Relaxed point defects in Tl9SbTe6 (I4)

Each is one defect in a periodic cell, named by the atoms that it adds and removes. Nearby atoms may have rearranged, and its site needn't be the most stable one. Unless it was free, the lattice is the bulk crystal's, which may come from another functional.

One Te vacancy (Sb4Te23Tl36, charge +2), loosely relaxed in r2SCAN+rVV10:
63
Lattice="-8.8429 -8.8429 0 8.8429 -8.8429 0 0 0 13.1874" pbc="T T T"
Te 1.539 -14.614 0.044
Tl -0.001 -8.839 0.042
Te -1.566 -11.946 0.118
Te -5.769 -10.408 0.056
Te 3.124 -10.407 0.105
Te -3.105 -7.266 0.073
Te 5.745 -7.257 0.065
Te 1.586 -5.722 0.089
Te -1.601 -3.106 0.09
Tl -3.16 -10.131 2.136
Tl 3.063 -7.625 2.146
Tl -5.667 -7.496 2.138
Tl -1.341 -14.501 2.194
Tl 1.272 -11.91 2.168
Tl 5.669 -10.198 2.189
Tl -1.228 -5.751 2.161
Tl 1.396 -3.169 2.227
Te -4.428 -13.232 3.3
Te 4.419 -13.243 3.295
Te -0.002 -8.872 3.56
Tl 1.437 -14.315 4.598
Tl -1.297 -11.968 4.577
Tl -5.556 -10.254 4.588
Tl 3.184 -10.236 4.568
Tl -3.142 -7.558 4.56
Tl 5.516 -7.467 4.609
Tl 1.338 -5.671 4.607
Tl -1.374 -3.301 4.577
Te -2.907 -10.19 6.639
Te 5.957 -10.221 6.625
Sb 0.032 -8.842 6.613
Te -1.304 -14.857 6.651
Te 1.334 -11.674 6.714
Te -6.104 -7.533 6.675
Te 2.82 -7.521 6.674
Te -1.348 -5.985 6.676
Tl -4.416 -4.424 6.718
Tl 4.429 -4.438 6.713
Te 1.326 -2.817 6.668
Sb -8.77 -8.824 6.907
Tl -1.379 -12.01 8.746
Tl -1.369 -3.195 8.711
Tl 1.276 -14.489 8.771
Tl -5.593 -10.202 8.767
Tl 3.212 -10.139 8.778
Tl -3.119 -7.532 8.801
Tl 5.694 -7.514 8.753
Tl 1.271 -5.701 8.765
Te 8.782 -8.812 9.729
Te -0.033 -8.796 9.805
Te 4.42 -4.451 10.178
Te -4.41 -4.441 10.177
Tl 1.238 -11.93 11.145
Tl -5.692 -7.541 11.145
Tl -1.244 -5.745 11.132
Tl 1.259 -3.141 11.141
Tl -1.284 -14.555 11.15
Tl -3.055 -10.058 11.216
Tl 5.74 -10.084 11.2
Tl 3.127 -7.583 11.164
Tl 0.019 -17.65 13.128
Sb -4.387 -4.403 13.161
Sb 4.418 -4.428 13.163

One Tl vacancy (Sb4Te24Tl35, charge -1), relaxed in r2SCAN+rVV10:
63
Lattice="-8.8429 -8.8429 0 8.8429 -8.8429 0 0 0 13.1874" pbc="T T T"
Te 1.557 -14.614 0.048
Sb -4.347 -13.218 0.027
Te 3.085 -10.472 0.002
Te -1.645 -11.958 0.086
Te -5.767 -10.427 0.082
Te -3.078 -7.313 0.061
Te 5.778 -7.25 0.053
Te 1.487 -5.822 0.05
Te -1.589 -3.092 0.082
Tl -0.008 -0.018 0.064
Tl 1.326 -11.938 2.149
Tl 5.641 -10.175 2.144
Tl -5.755 -7.587 2.126
Tl 3.071 -7.625 2.098
Tl -1.235 -14.577 2.194
Tl -3.13 -10.115 2.203
Tl -1.28 -5.756 2.17
Tl 1.296 -3.144 2.182
Te 4.381 -13.224 3.271
Te 4.385 -4.404 3.259
Te 0.034 -8.905 3.529
Te -8.822 -8.851 3.593
Tl 1.361 -14.473 4.595
Tl -1.286 -12.005 4.57
Tl -5.681 -10.181 4.56
Tl 3.165 -10.164 4.562
Tl -3.242 -7.486 4.569
Tl 5.65 -7.526 4.566
Tl 1.362 -5.655 4.592
Tl -1.278 -3.11 4.554
Sb 0.002 -17.647 6.629
Tl 4.434 -13.228 6.608
Sb 0.005 -8.839 6.606
Te -1.313 -14.843 6.692
Tl -4.408 -13.27 6.677
Te 1.33 -11.677 6.657
Te -2.845 -10.21 6.662
Te 6.009 -10.157 6.674
Te 2.837 -7.518 6.696
Te -5.995 -7.448 6.71
Te -1.34 -5.989 6.655
Te 1.339 -2.857 6.665
Tl -1.334 -3.175 8.741
Tl -1.255 -11.962 8.82
Tl -5.663 -10.151 8.764
Tl -3.111 -7.509 8.793
Tl 5.742 -7.499 8.843
Tl 1.257 -5.731 8.776
Tl 1.359 -14.438 8.862
Tl 3.018 -10.224 8.982
Te -0.024 -8.84 9.777
Te 0.007 -17.628 9.853
Te -4.401 -4.45 10.144
Te 4.418 -4.444 10.168
Tl -1.129 -14.521 11.177
Tl 5.794 -10.056 11.192
Tl -3.067 -10.038 11.191
Tl -5.718 -7.604 11.177
Tl 3.157 -7.527 11.179
Tl -1.262 -5.761 11.171
Tl 1.218 -3.117 11.169
Sb 4.33 -13.215 13.098
Tl 0.026 -8.935 13.147

One Sb vacancy (Sb3Te24Tl36, charge -3), relaxed in r2SCAN+rVV10:
63
Lattice="-8.8429 -8.8429 0 8.8429 -8.8429 0 0 0 13.1874" pbc="T T T"
Sb -4.417 -4.421 0.029
Sb 4.423 -4.424 0.024
Te 1.568 -14.613 0.051
Te -1.599 -11.9 0.096
Te -5.749 -10.411 0.058
Te 3.054 -10.435 0.091
Tl -0.001 -8.849 0.071
Te -3.059 -7.251 0.066
Te 5.745 -7.277 0.095
Te 1.59 -5.787 0.061
Te -1.573 -3.074 0.103
Tl 0.001 -0.003 0.113
Tl -1.224 -14.571 2.158
Tl 5.664 -10.171 2.19
Tl -5.74 -7.556 2.165
Tl 3.114 -7.567 2.247
Tl -1.302 -5.637 2.247
Tl 1.322 -3.056 2.215
Tl 1.324 -11.982 2.302
Tl -3.224 -10.185 2.254
Te -4.451 -13.23 3.236
Te 4.414 -13.248 3.216
Te 0.022 -0.027 3.48
Te -0.001 -8.866 3.552
Tl -1.32 -12.057 4.586
Tl 3.193 -10.173 4.6
Tl 5.942 -7.658 4.605
Tl -3.155 -7.558 4.611
Tl 1.331 -5.58 4.623
Tl -1.163 -2.866 4.648
Tl 1.198 -14.809 4.715
Tl -5.929 -10.002 4.669
Te 1.323 -11.684 6.648
Te 5.8 -10.193 6.626
Sb 0.001 -8.85 6.615
Te -1.367 -14.725 6.686
Te -2.809 -10.202 6.68
Te -5.798 -7.491 6.736
Te 2.824 -7.472 6.672
Te -1.331 -6.006 6.7
Tl -4.423 -4.422 6.653
Tl 4.416 -4.422 6.655
Te 1.362 -2.961 6.678
Tl -1.211 -2.9 8.627
Tl 1.161 -14.808 8.696
Tl -1.323 -12.087 8.723
Tl 3.13 -10.118 8.727
Tl -5.933 -10.036 8.736
Tl 5.9 -7.677 8.682
Tl 1.3 -5.662 8.748
Tl -3.174 -7.518 8.751
Te -0.004 -8.823 9.876
Te 8.817 -8.825 9.887
Te 4.448 -4.452 10.17
Te -4.42 -4.436 10.179
Tl -1.301 -14.638 11.136
Tl 1.261 -12.02 11.108
Tl -3.092 -10.085 11.104
Tl 3.177 -7.547 11.101
Tl -1.276 -5.745 11.061
Tl 5.744 -10.105 11.185
Tl -5.677 -7.543 11.158
Tl 1.197 -3.117 11.184

One interstitial Te atom (Sb4Te25Tl36, charge -2), relaxed in r2SCAN+rVV10:
65
Lattice="-8.8429 -8.8429 0 8.8429 -8.8429 0 0 0 13.1874" pbc="T T T"
Tl -0.028 -8.897 0.021
Te 5.788 -7.347 0.003
Te 1.65 -5.768 0.049
Te -1.479 -3.031 0.044
Te -5.75 -10.488 0.117
Tl -8.802 -8.839 0.103
Tl -3.115 -10.586 1.984
Tl -1.254 -14.508 2.078
Tl 1.227 -11.969 2.059
Tl 5.65 -10.185 2.074
Tl 3.163 -7.681 2.103
Tl -5.719 -7.56 2.111
Tl 1.167 -3.136 2.2
Tl -1.492 -5.909 2.362
Te 4.216 -13.069 2.956
Te 4.439 -4.587 3.198
Te 0.365 -8.975 3.598
Te -0.036 -0.075 3.622
Te -3.127 -8.091 3.829
Tl -1.32 -11.931 4.541
Tl -5.618 -10.167 4.544
Tl 1.319 -14.589 4.597
Tl 3.177 -10.233 4.617
Tl 5.629 -7.632 4.56
Tl 1.373 -5.734 4.561
Tl -1.308 -3.168 4.625
Tl -3.864 -5.923 5.53
Tl 4.41 -4.485 6.537
Te -1.357 -14.885 6.63
Te 1.121 -11.75 6.613
Sb -0.077 -8.866 6.564
Sb 0 -0.064 6.646
Te 6.066 -10.135 6.691
Te 2.905 -7.531 6.743
Te 1.295 -2.899 6.679
Te -2.862 -10.323 6.796
Te -6.113 -7.691 6.766
Te -1.032 -6.046 6.828
Tl 4.118 -12.496 7.216
Tl -3.12 -7.58 8.729
Tl 5.647 -7.556 8.739
Tl -1.262 -3.184 8.727
Tl 1.272 -14.602 8.764
Tl -1.367 -12.148 8.78
Tl -5.652 -10.286 8.781
Tl 2.83 -9.987 8.858
Tl 1.414 -5.707 8.888
Te -0.08 -8.795 9.883
Te -0.016 -0.04 9.899
Te -4.323 -4.647 10.109
Te 4.468 -4.477 10.12
Tl -1.294 -14.701 11.02
Tl 1.23 -11.951 11.007
Tl -3.083 -10.114 11.141
Tl 5.777 -10.131 11.114
Tl -5.711 -7.729 11.098
Tl -1.253 -5.731 11.094
Tl 3.172 -7.619 11.19
Tl 1.133 -3.038 11.167
Te 1.617 -14.537 12.945
Te -1.386 -11.998 12.97
Te 3.039 -10.42 13.148
Te -3.096 -7.273 13.115
Sb -4.496 -4.537 13.107
Sb 4.325 -4.535 13.121

One interstitial Te atom (Sb4Te25Tl36, charge -1, atomic moments summing to 0.6 μB), loosely relaxed in r2SCAN+rVV10:
65
Lattice="-8.8429 -8.8429 0 8.8429 -8.8429 0 0 0 13.1874" pbc="T T T"
Te -5.859 -10.377 0.043
Te 5.728 -7.27 0.01
Tl 0.002 -17.629 0.124
Tl -0.052 -8.861 0.11
Tl -3.33 -10.831 1.935
Tl -1.363 -14.444 2.149
Tl 1.253 -11.985 2.128
Tl 5.652 -10.16 2.059
Tl 3.132 -7.656 2.12
Tl -5.555 -7.626 2.099
Tl -1.458 -5.74 2.206
Tl 1.253 -3.066 2.226
Te 4.381 -13.094 3.001
Te 4.315 -4.661 3.315
Te 0.386 -8.923 3.605
Te -2.68 -8.295 3.633
Te -0.034 -0.041 3.594
Tl 5.637 -7.672 4.532
Tl 1.302 -14.632 4.554
Tl -1.342 -11.819 4.6
Tl 3.187 -10.28 4.603
Tl -5.497 -10.118 4.632
Tl 1.294 -5.685 4.598
Tl -1.285 -3.17 4.624
Tl -3.758 -6.343 5.37
Te -1.362 -14.887 6.592
Tl 4.41 -4.521 6.579
Sb -0.015 -0.062 6.642
Te 1.156 -11.723 6.659
Te 5.947 -10.175 6.659
Te 1.331 -2.863 6.677
Sb 0.053 -8.749 6.78
Te -6.156 -7.699 6.765
Te 2.778 -7.61 6.764
Tl 4.158 -12.782 6.943
Te -3.015 -10.382 6.861
Te -1.096 -5.983 6.917
Tl 1.206 -14.569 8.723
Tl -1.316 -3.119 8.708
Tl -1.357 -12.11 8.779
Tl 3.024 -10.175 8.846
Tl -3.167 -7.605 8.772
Tl 5.702 -7.533 8.786
Tl -5.657 -10.31 8.857
Tl 1.452 -5.59 8.887
Te -0.075 -8.819 9.821
Te 8.75 -8.816 9.874
Te -4.379 -4.496 10.056
Te 4.49 -4.505 10.131
Tl -1.292 -5.679 10.986
Tl -1.21 -14.619 11.135
Tl 1.242 -11.971 11.052
Tl 5.763 -10.072 11.125
Tl 3.063 -7.708 11.136
Tl -5.748 -7.63 11.081
Tl 1.06 -2.93 11.123
Tl -3.09 -10.145 11.213
Te -3.083 -7.219 13.015
Sb 4.25 -4.619 13.036
Te -1.266 -11.916 13.063
Sb -4.446 -4.467 13.08
Te 1.652 -14.615 13.156
Te 3.041 -10.436 13.176
Te 1.625 -5.744 13.186
Te -1.536 -3.032 13.174

One interstitial Tl atom (Sb4Te24Tl37, charge +3), relaxed in r2SCAN+rVV10:
65
Lattice="-8.8429 -8.8429 0 8.8429 -8.8429 0 0 0 13.1874" pbc="T T T"
Te 1.445 -14.654 0.05
Te 1.549 -5.774 0.01
Te -5.813 -10.347 0.086
Te -3.054 -7.234 0.061
Te -1.666 -3.109 0.103
Tl -0.029 -8.858 0.178
Tl -6.624 -8.036 2.014
Tl 1.303 -11.922 2.098
Tl -3.193 -10.243 2.125
Tl 5.636 -9.989 2.093
Tl 3.106 -7.527 2.105
Tl -0.954 -5.7 2.083
Tl -1.312 -14.489 2.17
Tl 1.45 -3.156 2.288
Tl -4.132 -6.842 2.922
Te 4.427 -4.426 3.211
Te 4.307 -12.853 3.313
Te 0.164 -8.892 3.47
Te 8.669 -8.929 3.565
Tl 1.297 -14.405 4.574
Tl -1.204 -11.887 4.6
Tl -5.556 -10.21 4.6
Tl 5.659 -7.516 4.591
Tl -1.324 -3.214 4.563
Tl 3.197 -10.078 4.719
Tl 1.383 -5.703 4.689
Tl -2.32 -8.003 4.851
Te -6.048 -7.523 6.548
Te -1.304 -14.811 6.63
Tl -4.401 -13.27 6.57
Sb -8.767 -8.793 6.642
Tl -4.375 -4.486 6.62
Te 1.338 -2.84 6.628
Te -2.987 -10.246 6.69
Te 5.97 -10.207 6.681
Te 1.359 -11.665 6.766
Te -1.296 -5.947 6.755
Te 2.859 -7.496 6.885
Sb 0.309 -8.842 7.028
Tl 1.359 -14.543 8.705
Tl -5.717 -10.119 8.743
Tl -1.327 -3.126 8.715
Tl -1.434 -12.149 8.769
Tl 3.416 -10.305 8.826
Tl -3.147 -7.515 8.835
Tl 1.376 -5.459 8.835
Tl 5.797 -7.409 8.853
Te 0.014 -17.64 9.757
Te -0.036 -8.814 9.877
Te -4.459 -13.215 10.118
Te -4.367 -4.464 10.145
Tl -1.07 -14.643 11.149
Tl 1.173 -11.893 11.058
Tl 3.07 -7.605 11.061
Tl -3.139 -10.041 11.189
Tl 5.82 -9.997 11.151
Tl -5.766 -7.579 11.184
Tl -1.176 -5.745 11.15
Tl 1.163 -3.033 11.199
Sb 4.458 -13.132 13.029
Tl 8.633 -8.908 13.048
Sb -4.352 -13.277 13.101
Te 3.1 -10.418 13.114
Te -1.624 -11.94 13.184
Te 5.728 -7.179 13.176

One interstitial Tl atom (Sb4Te24Tl37, charge +1), loosely relaxed in r2SCAN+rVV10:
65
Lattice="-8.8429 -8.8429 0 8.8429 -8.8429 0 0 0 13.1874" pbc="T T T"
Te 1.402 -14.68 0.018
Te -2.953 -7.372 0.012
Te 5.798 -7.26 0.042
Te -5.757 -10.447 0.139
Te 1.45 -5.851 0.07
Te -1.628 -3.102 0.055
Tl -8.789 -8.879 0.226
Tl 0.028 -8.913 0.208
Tl -5.243 -6.748 2
Tl 1.377 -11.993 2.138
Tl -3.106 -10.153 2.121
Tl 5.585 -10.07 2.135
Tl 3.115 -7.586 2.112
Tl -1.214 -14.54 2.207
Tl -1.27 -5.739 2.158
Tl 1.443 -3.405 2.267
Te 4.45 -4.573 3.079
Tl -6.321 -9.152 3.318
Te 4.422 -12.972 3.367
Te 0.068 -8.91 3.598
Te 8.465 -8.91 3.572
Tl 1.318 -14.49 4.644
Tl -1.127 -11.895 4.635
Tl 3.068 -10.071 4.629
Tl -3.026 -7.697 4.605
Tl -1.266 -3.21 4.598
Tl 5.584 -7.582 4.657
Tl 1.287 -5.864 4.681
Tl -5.036 -11.084 5.125
Te -5.909 -7.574 6.532
Tl -4.41 -4.468 6.589
Te -1.299 -14.864 6.703
Te 1.411 -11.757 6.751
Te 6.062 -10.209 6.792
Te -2.61 -10.099 6.833
Te 2.98 -7.497 6.793
Te -1.285 -6.084 6.761
Te 1.219 -2.908 6.754
Sb -0.067 -0.142 6.751
Sb 0.04 -8.855 6.933
Tl 4.547 -4.722 6.888
Tl 1.398 -14.677 8.685
Tl -1.323 -12.199 8.825
Tl -5.692 -10.158 8.763
Tl 5.68 -7.483 8.83
Tl -3.305 -7.418 8.8
Tl 1.361 -5.675 8.806
Tl -1.336 -3.31 8.832
Tl 3.219 -10.189 8.905
Te -8.757 -8.907 9.814
Te 0.046 -8.886 9.889
Te -4.425 -13.256 10.11
Te 4.432 -13.252 10.105
Tl -1.123 -14.791 11.093
Tl 1.22 -12.082 11.087
Tl -3.027 -10.012 11.098
Tl 5.974 -9.898 11.132
Tl -1.117 -5.915 11.103
Tl 3.129 -7.566 11.185
Tl 1.275 -3.141 11.214
Tl -5.752 -7.672 11.284
Sb 4.56 -13.025 12.96
Te 3.094 -10.471 13.118
Sb -4.296 -13.259 13.173
Te -1.653 -11.979 13.18

One interstitial Tl atom (Sb4Te24Tl37, charge +2, atomic moments summing to 0.6 μB), relaxed in r2SCAN+rVV10:
65
Lattice="-8.8429 -8.8429 0 8.8429 -8.8429 0 0 0 13.1874" pbc="T T T"
Te 1.478 -14.653 0.041
Te -1.626 -11.937 0.001
Te -5.771 -10.411 0.031
Te -3.044 -7.267 0.034
Te 1.534 -5.772 0.008
Tl -0.008 -8.857 0.147
Te -1.662 -3.101 0.122
Tl 1.292 -11.929 2.085
Tl -3.193 -10.182 2.097
Tl 5.621 -9.939 2.08
Tl -6.636 -8.119 2.053
Tl 3.132 -7.482 2.105
Tl -0.965 -5.759 2.085
Tl -1.314 -14.499 2.169
Tl 1.454 -3.157 2.275
Tl -4.165 -6.755 2.944
Te -4.412 -13.238 3.204
Te 4.293 -12.719 3.307
Te 0.196 -8.905 3.399
Te 8.564 -8.931 3.626
Tl -1.337 -3.223 4.544
Tl 1.31 -14.388 4.576
Tl -1.211 -11.873 4.593
Tl -5.517 -10.206 4.618
Tl 3.143 -10.001 4.695
Tl 5.612 -7.508 4.652
Tl 1.362 -5.71 4.699
Tl -2.348 -8.061 4.869
Te -6.009 -7.504 6.53
Te -1.283 -14.811 6.644
Sb -8.781 -8.801 6.618
Tl -4.359 -4.46 6.604
Tl 4.435 -4.463 6.566
Te 1.344 -2.836 6.614
Te -3.014 -10.354 6.75
Te 5.993 -10.182 6.687
Te 1.371 -11.666 6.756
Te -1.273 -5.942 6.791
Te 2.831 -7.488 6.92
Sb 0.289 -8.842 7.033
Tl 1.378 -14.57 8.711
Tl -1.315 -3.12 8.718
Tl -1.399 -12.167 8.778
Tl 3.418 -10.299 8.821
Tl -5.738 -10.139 8.768
Tl -3.179 -7.53 8.784
Tl 5.819 -7.422 8.862
Tl 1.349 -5.463 8.852
Te 0.022 -17.635 9.802
Te -0.037 -8.815 9.873
Te -4.438 -13.243 10.106
Te -4.374 -4.47 10.152
Tl -1.055 -14.63 11.147
Tl 1.203 -11.924 11.059
Tl 3.088 -7.596 11.068
Tl -1.227 -5.741 11.128
Tl -3.113 -10.036 11.157
Tl 5.822 -10.015 11.155
Tl -5.738 -7.579 11.198
Tl 1.134 -3.052 11.211
Sb 4.454 -13.137 13.05
Sb -4.344 -13.253 13.08
Te 3.096 -10.418 13.105
Tl 8.651 -8.895 13.053
Te 5.759 -7.194 13.149

One interstitial Sb atom (Sb5Te24Tl36, charge +5), loosely relaxed in r2SCAN+rVV10:
65
Lattice="-8.8429 -8.8429 0 8.8429 -8.8429 0 0 0 13.1874" pbc="T T T"
Te 1.588 -5.768 0.01
Sb -4.301 -4.411 0.029
Te 1.464 -14.696 0.051
Te -1.402 -11.862 0.063
Te 3.15 -10.53 0.123
Te -5.752 -10.369 0.052
Tl -8.784 -8.85 0.11
Tl -0.03 -8.886 0.104
Te -1.615 -3.142 0.135
Te -3.016 -7.356 0.167
Tl -3.501 -11.04 1.85
Tl -1.285 -14.624 2.073
Tl 1.2 -12.032 2.141
Tl -5.734 -7.658 2.088
Tl 3.117 -7.661 2.077
Tl 5.817 -10.025 2.208
Tl -1.224 -5.698 2.22
Tl 1.305 -3.125 2.187
Te 4.4 -13.185 3.28
Te 4.298 -4.46 3.38
Te 0.148 -8.882 3.486
Te 8.805 -8.842 3.509
Sb -2.585 -9.087 3.886
Tl 1.301 -14.622 4.541
Tl 3.21 -10.238 4.551
Tl -5.911 -10.099 4.565
Tl 5.687 -7.468 4.586
Tl -1.232 -3.099 4.573
Tl -1.199 -12.316 4.65
Tl 1.337 -5.62 4.656
Tl -3.643 -6.588 4.895
Te -2.923 -10.199 6.477
Tl -4.446 -13.197 6.649
Te 6.037 -10.091 6.636
Te -1.351 -5.923 6.628
Te -1.324 -14.857 6.734
Te 1.322 -11.65 6.739
Sb 8.71 -8.885 6.708
Te -5.888 -7.417 6.67
Te 1.303 -2.852 6.719
Te 2.799 -7.518 6.787
Sb 0.197 -8.825 6.851
Tl 4.372 -13.002 6.988
Tl -1.323 -12.041 8.724
Tl -3.158 -7.518 8.738
Tl -1.363 -3.198 8.743
Tl 1.313 -14.554 8.796
Tl 3.263 -10.167 8.824
Tl -5.743 -10.095 8.79
Tl 5.658 -7.417 8.901
Tl 1.321 -5.632 8.889
Te 0.016 -17.643 9.767
Te -0.021 -8.837 9.761
Te 4.337 -4.478 10.102
Te -4.375 -4.475 10.232
Tl -1.148 -14.642 11.155
Tl 1.37 -12.034 11.186
Tl -3.059 -10.071 11.164
Tl 5.887 -10.035 11.189
Tl 3.002 -7.831 11.182
Tl -5.627 -7.551 11.238
Tl -1.337 -5.828 11.154
Tl 1.049 -3.044 11.194
Sb 4.23 -4.696 12.924
Te 5.7 -7.286 13.175

One interstitial Sb atom (Sb5Te24Tl36, charge +3), relaxed in r2SCAN+rVV10:
65
Lattice="-8.8429 -8.8429 0 8.8429 -8.8429 0 0 0 13.1874" pbc="T T T"
Sb -4.305 -13.208 0.006
Te 3.087 -10.396 0.029
Te 1.469 -5.749 0.047
Te -1.581 -3.052 0.045
Te 1.371 -14.645 0.115
Te -1.594 -11.972 0.076
Te -5.746 -10.384 0.07
Tl 0.078 -8.873 0.052
Tl -8.836 -8.843 0.075
Te 5.793 -7.226 0.063
Sb -4.973 -6.144 1.551
Tl -3.037 -10.046 2.15
Tl 3.089 -7.446 2.135
Tl -1.098 -5.83 2.148
Tl 1.238 -11.885 2.223
Tl 5.688 -9.995 2.193
Tl 1.452 -3.236 2.249
Tl -1.272 -14.587 2.287
Tl -6.249 -8.598 2.765
Te 4.416 -4.433 3.277
Te 4.399 -12.914 3.512
Te 0.021 -8.856 3.501
Te 8.587 -8.912 3.528
Tl 3.029 -9.973 4.536
Tl 1.327 -14.478 4.626
Tl -1.252 -11.947 4.596
Tl -3.17 -7.514 4.595
Tl 5.56 -7.516 4.639
Tl -1.212 -3.192 4.571
Tl 1.31 -5.703 4.681
Tl -5.356 -10.62 4.8
Te -5.935 -7.482 6.598
Te -1.3 -14.843 6.654
Tl 4.394 -13.268 6.726
Te 1.36 -11.654 6.661
Te 6.075 -10.159 6.679
Te -2.806 -10.135 6.679
Sb 8.783 -8.881 6.684
Sb -0.007 -8.827 6.715
Te 2.868 -7.487 6.728
Te -1.337 -5.997 6.717
Te 1.344 -2.858 6.709
Tl 4.487 -4.495 6.764
Tl 1.304 -14.601 8.688
Tl -1.282 -12.035 8.699
Tl -5.662 -10.053 8.729
Tl 5.631 -7.447 8.697
Tl 1.324 -5.654 8.744
Tl -1.33 -3.212 8.747
Tl 3.134 -10.098 8.833
Tl -3.145 -7.495 8.825
Te -8.774 -8.799 9.779
Te 0.016 -8.846 9.763
Te -4.395 -4.399 10.088
Te -4.394 -13.274 10.198
Tl -1.317 -14.627 11.025
Tl 5.988 -9.787 11.046
Tl 1.174 -12.019 11.123
Tl -3.046 -10.122 11.116
Tl -1.086 -5.804 11.068
Tl 1.313 -3.07 11.103
Tl -5.739 -7.584 11.188
Tl 3.166 -7.486 11.167
Sb 4.637 -12.752 12.837
Te -2.833 -7.471 13.103

One interstitial Sb atom (Sb5Te24Tl36, charge +4, atomic moments summing to 0.6 μB), relaxed in r2SCAN+rVV10:
65
Lattice="-8.8429 -8.8429 0 8.8429 -8.8429 0 0 0 13.1874" pbc="T T T"
Te -1.433 -11.884 0.039
Te 1.592 -5.777 0.025
Te 1.487 -14.708 0.052
Te 3.121 -10.501 0.059
Te -5.733 -10.382 0.119
Tl -8.782 -8.86 0.094
Tl -0.038 -8.888 0.087
Sb -4.335 -4.395 0.06
Te -1.612 -3.138 0.114
Te -3.032 -7.328 0.189
Tl -3.443 -11.04 1.96
Tl -1.26 -14.643 2.076
Tl 1.228 -12.028 2.119
Tl -5.745 -7.665 2.115
Tl 3.158 -7.657 2.084
Tl 5.793 -10.031 2.173
Tl 1.295 -3.134 2.205
Tl -1.273 -5.652 2.252
Te 4.39 -13.048 3.15
Te 4.322 -4.534 3.389
Te 0.263 -8.905 3.467
Te 8.797 -8.864 3.557
Sb -2.5 -8.929 3.771
Tl 1.315 -14.604 4.565
Tl -1.166 -12.275 4.626
Tl -5.864 -10.153 4.552
Tl 3.264 -10.208 4.602
Tl 5.698 -7.537 4.609
Tl 1.336 -5.634 4.646
Tl -1.253 -3.097 4.622
Tl -3.793 -6.532 4.933
Te -2.897 -10.126 6.339
Te -1.333 -14.864 6.717
Tl -4.41 -13.177 6.65
Te 1.349 -11.676 6.727
Te 5.944 -10.178 6.68
Sb 8.791 -8.857 6.719
Te -6.098 -7.564 6.739
Te -1.288 -5.968 6.68
Te 1.319 -2.855 6.723
Sb 0.187 -8.758 6.831
Te 2.818 -7.485 6.811
Tl 4.362 -13.028 7.003
Tl -1.322 -11.973 8.677
Tl -3.162 -7.55 8.713
Tl -1.347 -3.214 8.74
Tl 1.275 -14.548 8.809
Tl 3.23 -10.18 8.833
Tl -5.748 -10.123 8.83
Tl 5.689 -7.458 8.884
Tl 1.306 -5.623 8.889
Te -0.066 -8.837 9.739
Te 0.006 -17.664 9.81
Te 4.367 -4.488 10.125
Te -4.389 -4.504 10.174
Tl -1.173 -14.613 11.138
Tl 5.867 -10.068 11.149
Tl 3.02 -7.77 11.143
Tl 1.332 -12.036 11.171
Tl -3.093 -10.081 11.202
Tl -5.629 -7.562 11.231
Tl -1.351 -5.819 11.155
Tl 1.09 -3.062 11.214
Sb 4.255 -4.687 12.955
Te 5.72 -7.304 13.15

One interstitial Sb atom (Sb5Te24Tl36, charge +2, atomic moments summing to 0.6 μB), loosely relaxed in r2SCAN+rVV10:
65
Lattice="-8.8429 -8.8429 0 8.8429 -8.8429 0 0 0 13.1874" pbc="T T T"
Sb -4.339 -13.209 0.02
Te -5.729 -10.382 0.049
Te 3.054 -10.378 0.007
Te 1.498 -5.77 0.045
Te 1.28 -14.628 0.062
Te -1.615 -11.957 0.053
Tl 0.077 -8.87 0.065
Tl -8.814 -8.822 0.098
Te 5.771 -7.234 0.063
Te -1.433 -3.006 0.062
Sb -5.047 -6.11 1.475
Tl -3.02 -10.059 2.142
Tl 3.104 -7.488 2.134
Tl -1.121 -5.823 2.149
Tl 1.248 -11.881 2.198
Tl 5.688 -10.023 2.171
Tl 1.383 -3.162 2.206
Tl -1.316 -14.56 2.271
Tl -6.177 -8.638 2.816
Te 4.393 -4.437 3.199
Te 4.414 -12.953 3.472
Te 0.029 -8.861 3.509
Te 8.601 -8.872 3.545
Tl 1.327 -14.47 4.595
Tl -1.244 -11.947 4.604
Tl 3.051 -9.989 4.554
Tl -3.179 -7.514 4.585
Tl 5.583 -7.521 4.617
Tl -1.242 -3.178 4.568
Tl 1.325 -5.68 4.657
Tl -5.323 -10.676 4.868
Te -5.939 -7.483 6.589
Te -1.315 -14.838 6.663
Tl 4.391 -13.264 6.695
Te 1.362 -11.658 6.671
Te 6.061 -10.161 6.68
Te -2.751 -10.117 6.71
Sb 8.779 -8.884 6.657
Sb -0.008 -8.825 6.745
Te 2.901 -7.461 6.718
Te -1.34 -6.009 6.714
Te 1.281 -2.866 6.738
Tl 4.489 -4.511 6.775
Tl 1.288 -14.617 8.689
Tl -1.266 -12.043 8.736
Tl -5.673 -10.077 8.733
Tl 5.624 -7.452 8.714
Tl 3.15 -10.107 8.837
Tl -3.159 -7.486 8.825
Tl 1.326 -5.662 8.758
Tl -1.34 -3.202 8.764
Te -8.769 -8.805 9.78
Te 0.022 -8.832 9.768
Te -4.397 -13.274 10.149
Te 4.416 -13.255 10.101
Tl -1.329 -14.646 11.041
Tl 1.21 -12.03 11.125
Tl -3.044 -10.112 11.099
Tl 6.024 -9.794 11.077
Tl -1.088 -5.796 11.099
Tl 1.313 -3.068 11.112
Tl -5.76 -7.577 11.201
Tl 3.162 -7.511 11.166
Sb 4.69 -12.742 12.886
Te -2.843 -7.473 13.146
